Relaxed point defects in Y2PAsO8 (I-4m2)

Each is one defect in a periodic cell, named by the atoms that it adds and removes. Nearby atoms may have rearranged, and its site needn't be the most stable one. Unless it was free, the lattice is the bulk crystal's, which may come from another functional.

Zr in place of one Y atom (As6O48P6Y11Zr, charge -1), loosely relaxed in r2SCAN:
72
Lattice="6.9947 -6.9947 0 3.4973 -3.4973 9.2379 -3.4973 -10.492 3.0793" pbc="T T T"
O 3.526 -4.735 0.932
Y 3.531 -7.023 1.544
As -0.359 -3.329 1.635
O 5.841 -7.022 1.962
O 1.243 -7.036 2.136
O -1.174 -7 2.173
O 1.24 -10.541 2.621
O -1.327 -10.331 2.581
O 1.138 -3.525 2.644
O 5.585 -11.044 2.94
P 7.001 -7.014 3
Y 3.322 -3.504 3.007
P 0.047 -7.039 3.115
Y 3.502 -10.549 3.155
O 3.524 -15.356 3.515
O 3.549 -8.287 3.538
O 3.506 -5.723 3.531
O 3.378 -12.782 3.551
O -0.031 -12.808 3.987
O 0.032 -8.271 4.048
O 6.953 -8.213 3.967
O 0.123 -5.892 4.137
As 3.451 -14.077 4.628
Y 6.96 -10.586 4.59
Y -0.021 -10.516 4.598
As 3.503 -7.003 4.643
O -2.277 -10.479 5.124
O 2.263 -3.386 5.149
O 2.258 -10.484 5.232
O 4.673 -10.467 5.292
O 2.16 -14.069 5.716
O 4.754 -14 5.71
O 2.231 -7.027 5.747
O 4.794 -6.977 5.726
Y 7 -7.01 6.117
P 3.455 -10.478 6.216
Y 0.009 -7.025 6.186
O -0.008 -11.782 6.575
O 7.023 -11.802 6.621
O -0.006 -9.228 6.61
O 7.037 -9.223 6.592
O 3.478 -16.299 7.046
O 3.44 -4.637 7.018
O 3.445 -11.691 7.166
O 3.445 -9.272 7.174
Y 3.454 -13.953 7.679
As 0.013 -10.518 7.696
As 7.046 -10.499 7.688
Y 3.549 -6.946 7.784
O 1.182 -13.89 8.231
O 5.843 -7.088 8.2
O 5.766 -13.988 8.296
O 8.181 -13.963 8.295
O 5.717 -17.513 8.785
O 1.285 -10.518 8.807
O 5.774 -10.497 8.802
O 8.365 -10.519 8.768
Zr 3.544 -3.574 9.109
P -0.027 -13.912 9.173
P 7.01 -7.032 9.197
P 6.977 -13.995 9.258
Y 3.516 -10.353 9.289
O 3.929 -5.376 9.296
O 3.417 -15.252 9.662
O 3.525 -12.664 9.657
O 3.463 -8.176 9.707
O 6.965 -15.22 10.194
O -0.015 -12.761 10.221
O 6.986 -12.806 10.247
As 3.476 -13.948 10.743
Y 7.015 -17.473 10.795
O 4.736 -17.502 11.332

Zr in place of one Y atom (As6O48P6Y11Zr, atomic moments summing to 0.8 μB), loosely relaxed in r2SCAN:
72
Lattice="6.9947 -6.9947 0 3.4973 -3.4973 9.2379 -3.4973 -10.492 3.0793" pbc="T T T"
O 3.514 -4.722 0.938
Y 3.505 -7.01 1.541
As -0.178 -3.344 1.58
O 5.826 -7.023 1.97
O -1.196 -6.984 2.142
O 1.22 -7.006 2.124
O 1.219 -10.525 2.628
O -1.365 -10.434 2.601
O 1.208 -3.504 2.634
O 5.621 -10.823 2.822
P 6.994 -7.013 3.003
Y 3.408 -3.507 3.042
Y 3.474 -10.536 3.123
P 0.017 -7.016 3.096
O 3.505 -15.372 3.516
O 3.434 -12.784 3.539
O 3.525 -8.29 3.523
O 3.514 -5.724 3.521
O -0.027 -12.797 4.013
O 0.005 -8.247 4.031
O 6.967 -8.218 3.957
O 0.058 -5.849 4.101
As 3.468 -14.075 4.623
Y 6.972 -10.552 4.6
Y -0.013 -10.509 4.608
As 3.501 -7.008 4.624
O -2.304 -10.492 5.09
O 2.269 -10.495 5.222
O 2.282 -3.453 5.203
O 4.685 -10.495 5.254
O 2.182 -14.056 5.715
O 4.764 -14.021 5.706
O 2.224 -7.008 5.726
O 4.79 -6.988 5.712
Y 6.997 -7.002 6.128
P 3.473 -10.493 6.195
Y 0.003 -7.016 6.171
O -0.013 -11.784 6.586
O 7.033 -11.791 6.617
O -0.018 -9.226 6.602
O 7.033 -9.216 6.592
O 3.486 -16.3 7.041
O 3.489 -4.656 7.124
O 3.466 -11.698 7.157
O 3.47 -9.283 7.153
Y 3.48 -13.963 7.685
As 0.007 -10.511 7.695
As 7.048 -10.494 7.689
Y 3.526 -6.981 7.722
O 5.817 -7.036 8.223
O 5.774 -13.979 8.287
O 8.191 -13.985 8.289
O 1.195 -13.929 8.279
O 5.714 -17.519 8.788
O 1.283 -10.512 8.802
O 5.773 -10.496 8.797
O 8.368 -10.501 8.775
P -0.009 -13.952 9.228
P 6.999 -7.013 9.211
Zr 3.512 -3.544 9.166
P 6.983 -13.995 9.25
Y 3.512 -10.397 9.27
O 3.718 -5.493 9.458
O 3.432 -15.258 9.66
O 3.486 -12.675 9.679
O 3.494 -8.163 9.687
O 6.959 -15.214 10.197
O 7.006 -12.799 10.23
O -0.012 -12.791 10.269
Y 7 -17.474 10.784
As 3.449 -13.969 10.755
O 4.72 -17.49 11.34
